Relaxed structures: Fm-3m MgO(100) on F-43m AlAs(100)

4 cells of MgO(100) on 2 of AlAs(100), with [01-1] along [001]; the film is strained by −4.2% and −4.2% in the plane and +2.7% along its normal. The learned potential PET-MAD placed the film on the substrate, for up to three pairs of terminations. DFT then relaxed up to 6 Å on each side of the interface, with the rest of the substrate held and the rest of the film rigid, and the same atoms of each slab alone.

The interface (14 Al, 14 As, 36 Mg and 36 O atoms), relaxed in r2SCAN+rVV10:
100
Lattice="4.0073 4.0073 0 -4.0073 4.0073 0 0 0 50.4" pbc="T T F"
As -2.002 3.728 6.537
As 2.004 4.293 6.54
Al 2.007 2.007 6.716
Al -4.006 4.005 8.009
Al 0 4.005 8.009
As 0.015 2 9.459
As -0.015 6.009 9.459
Al -2.004 2.004 10.872
Al 2.004 2.004 10.872
As -2.004 4.007 12.289
As 2.004 4.007 12.289
Al 0 0 13.706
Al 0 4.007 13.706
As 0 2.004 15.122
As 0 6.011 15.122
Al -2.004 2.004 16.539
Al 2.004 2.004 16.539
As -2.004 4.007 17.956
As 2.004 4.007 17.956
Al 0 0.002 19.377
Al 0 4.01 19.365
As 0.001 2.015 20.781
As 0 6.004 20.782
Al -2.002 2.007 22.203
Al 2.004 2.007 22.203
As -2.244 4.012 23.643
As 2.247 4.011 23.642
Al 0.002 4.018 24.321
O 0.004 4.024 26.154
Mg -2.072 4.024 26.475
Mg 2.082 4.024 26.469
O -1.999 2.02 26.739
Mg 0.005 1.987 26.748
O 2.008 2.021 26.739
Mg 0.005 6.062 26.745
O 0.004 0.017 26.795
Mg -1.999 2.021 28.831
Mg 2.009 2.022 28.832
Mg 0.005 0.017 28.853
O 0.005 2.05 28.859
O -1.974 4.025 28.89
O 1.984 4.025 28.892
O 0.005 6 28.859
Mg 0.005 4.025 29.024
O 0.005 0.018 31.03
O -1.999 2.022 31.046
O 2.009 2.022 31.046
Mg -2.006 4.025 31.038
Mg 2.016 4.025 31.038
Mg 0.005 2.015 31.05
O 0.005 4.025 31.069
Mg 0.005 6.036 31.05
Mg 0.005 0.019 33.203
Mg -1.998 2.022 33.203
O 0.005 2.022 33.203
Mg 2.009 2.022 33.203
O -1.998 4.026 33.203
Mg 0.005 4.026 33.203
O 2.009 4.026 33.203
O 0.005 6.029 33.203
O 0.005 0.019 35.352
O -1.998 2.022 35.352
Mg 0.005 2.022 35.352
O 2.009 2.022 35.352
Mg -1.998 4.026 35.352
O 0.005 4.026 35.352
Mg 2.009 4.026 35.352
Mg 0.005 6.029 35.352
Mg 0.005 0.019 37.501
Mg -1.998 2.022 37.501
O 0.005 2.022 37.501
Mg 2.009 2.022 37.501
O -1.998 4.026 37.501
Mg 0.005 4.026 37.501
O 2.009 4.026 37.501
O 0.005 6.029 37.501
O 0.004 0.017 39.632
O -1.999 2.021 39.632
O 2.008 2.021 39.632
O 0.004 4.025 39.632
Mg 0.005 2.021 39.653
Mg -1.999 4.024 39.653
Mg 2.008 4.024 39.653
Mg 0.005 6.028 39.653
Mg 0.004 0.016 41.797
Mg -2 2.02 41.797
O 0.004 2.02 41.777
Mg 2.007 2.02 41.797
O -2 4.023 41.777
Mg 0.004 4.023 41.797
O 2.007 4.023 41.777
O 0.004 6.027 41.777
O 0.004 0.015 43.948
O -2 2.019 43.948
Mg 0.004 2.019 43.94
O 2.007 2.019 43.948
Mg -2 4.022 43.94
O 0.004 4.022 43.948
Mg 2.007 4.022 43.94
Mg 0.004 6.026 43.94

The strained slab of Fm-3m MgO(100) alone (36 Mg and 36 O atoms), relaxed in r2SCAN+rVV10:
72
Lattice="4.0073 4.0073 0 -4.0073 4.0073 0 0 0 30.24" pbc="T T F"
O 0.008 0.025 6.472
O -1.996 2.028 6.472
Mg 0.008 2.028 6.507
O 2.012 2.028 6.472
Mg -1.996 4.032 6.507
O 0.008 4.032 6.472
Mg 2.011 4.032 6.507
Mg 0.008 6.036 6.507
Mg 0.008 0.025 8.65
Mg -1.996 2.028 8.65
Mg 2.012 2.028 8.65
Mg 0.008 4.032 8.65
O 0.008 2.028 8.656
O -1.996 4.032 8.656
O 2.011 4.032 8.656
O 0.008 6.036 8.656
O 0.008 0.025 10.813
O -1.996 2.029 10.813
Mg 0.008 2.029 10.812
O 2.012 2.029 10.813
Mg -1.996 4.032 10.812
O 0.008 4.032 10.813
Mg 2.012 4.032 10.812
Mg 0.008 6.036 10.812
Mg 0.008 0.025 12.971
Mg -1.996 2.029 12.971
O 0.008 2.029 12.971
Mg 2.012 2.029 12.971
O -1.996 4.032 12.971
Mg 0.008 4.032 12.971
O 2.012 4.032 12.971
O 0.008 6.036 12.971
O 0.008 0.025 15.12
O -1.996 2.029 15.12
Mg 0.008 2.029 15.12
O 2.012 2.029 15.12
Mg -1.996 4.032 15.12
O 0.008 4.032 15.12
Mg 2.012 4.032 15.12
Mg 0.008 6.036 15.12
Mg 0.008 0.025 17.269
Mg -1.996 2.029 17.269
O 0.008 2.029 17.269
Mg 2.012 2.029 17.269
O -1.996 4.032 17.269
Mg 0.008 4.032 17.269
O 2.012 4.032 17.269
O 0.008 6.036 17.269
O 0.007 0.024 19.4
O -1.997 2.027 19.4
Mg 0.007 2.027 19.422
O 2.011 2.027 19.4
Mg -1.996 4.031 19.422
O 0.007 4.031 19.4
Mg 2.011 4.031 19.422
Mg 0.007 6.035 19.422
O 0.006 2.026 21.546
O -1.997 4.03 21.546
O 2.01 4.03 21.546
O 0.006 6.034 21.546
Mg 0.007 0.022 21.566
Mg -1.997 2.026 21.566
Mg 2.01 2.026 21.566
Mg 0.007 4.03 21.566
O 0.007 0.022 23.716
O -1.997 2.025 23.716
Mg 0.007 2.025 23.709
O 2.01 2.025 23.716
Mg -1.997 4.029 23.709
O 0.007 4.029 23.716
Mg 2.01 4.029 23.709
Mg 0.007 6.032 23.709

The interface (14 Al, 14 As, 36 Mg and 36 O atoms), relaxed in r2SCAN+rVV10:
100
Lattice="4.0073 4.0073 0 -4.0073 4.0073 0 0 0 53.76" pbc="T T F"
As -2.001 3.984 6.633
Al -3.483 4.006 8.426
Al -0.526 4.009 8.43
As 0.004 2.005 9.742
As 0 6.012 9.744
Al 2.004 2.027 11.173
Al 2.005 5.987 11.171
As -2.004 4.007 12.582
As 2.004 4.007 12.582
Al 0 0 13.999
Al 0 4.007 13.999
As 0 2.004 15.416
As 0 6.011 15.416
Al -2.004 2.004 16.832
Al 2.004 2.004 16.832
As -2.004 4.007 18.249
As 2.004 4.007 18.249
Al 0 0 19.666
Al 0 4.007 19.666
As 0.03 2.004 21.091
As 0 6.011 21.068
Al -1.962 6.013 22.526
Al 2 6.013 22.462
As -1.999 3.974 23.929
As 2.009 4.046 23.93
Al 0.016 0.538 25.242
Al 0.016 3.477 25.242
As 0.436 2.007 26.98
Mg -0.381 1.984 29.943
O 1.631 1.983 29.941
O -0.372 3.991 29.934
O 3.635 3.984 29.933
O 1.626 5.991 29.937
Mg -2.376 3.984 29.962
Mg 1.632 3.99 29.962
Mg -0.372 5.991 29.971
O -0.372 1.983 32.114
Mg 1.63 1.984 32.112
O -2.375 3.987 32.115
Mg -0.371 3.986 32.107
O 1.633 3.987 32.115
Mg 3.636 3.988 32.107
O -0.373 5.991 32.116
Mg 1.633 5.991 32.107
Mg -0.371 1.983 34.271
O 1.633 1.983 34.273
Mg -2.374 3.987 34.271
O -0.37 3.987 34.273
Mg 1.634 3.987 34.272
O 3.637 3.987 34.273
Mg -0.37 5.991 34.271
O 1.633 5.991 34.273
O -0.371 1.983 36.432
Mg 1.633 1.983 36.432
O -2.374 3.987 36.432
Mg -0.371 3.987 36.432
O 1.633 3.987 36.432
Mg 3.637 3.987 36.432
O -0.371 5.991 36.432
Mg 1.633 5.991 36.432
Mg -0.371 1.983 38.581
O 1.633 1.983 38.581
Mg -2.374 3.987 38.581
O -0.371 3.987 38.581
Mg 1.633 3.987 38.581
O 3.637 3.987 38.581
Mg -0.371 5.991 38.581
O 1.633 5.991 38.581
O -0.371 1.983 40.73
Mg 1.633 1.983 40.73
O -2.374 3.987 40.73
Mg -0.371 3.987 40.73
O 1.633 3.987 40.73
Mg 3.637 3.987 40.73
O -0.371 5.991 40.73
Mg 1.633 5.991 40.73
Mg -0.371 1.982 42.883
O 1.632 1.982 42.862
Mg -2.375 3.986 42.883
O -0.372 3.986 42.862
Mg 1.632 3.986 42.883
O 3.636 3.986 42.862
Mg -0.371 5.989 42.883
O 1.632 5.989 42.862
O -0.372 1.981 45.007
Mg 1.632 1.981 45.027
O -2.376 3.985 45.007
Mg -0.372 3.984 45.027
O 1.631 3.985 45.007
Mg 3.635 3.984 45.027
O -0.372 5.988 45.007
Mg 1.632 5.988 45.027
Mg -0.372 1.98 47.17
O 1.632 1.98 47.178
Mg -2.376 3.983 47.17
O -0.372 3.984 47.178
Mg 1.632 3.983 47.17
O 3.635 3.984 47.178
Mg -0.372 5.987 47.17
O 1.632 5.987 47.178
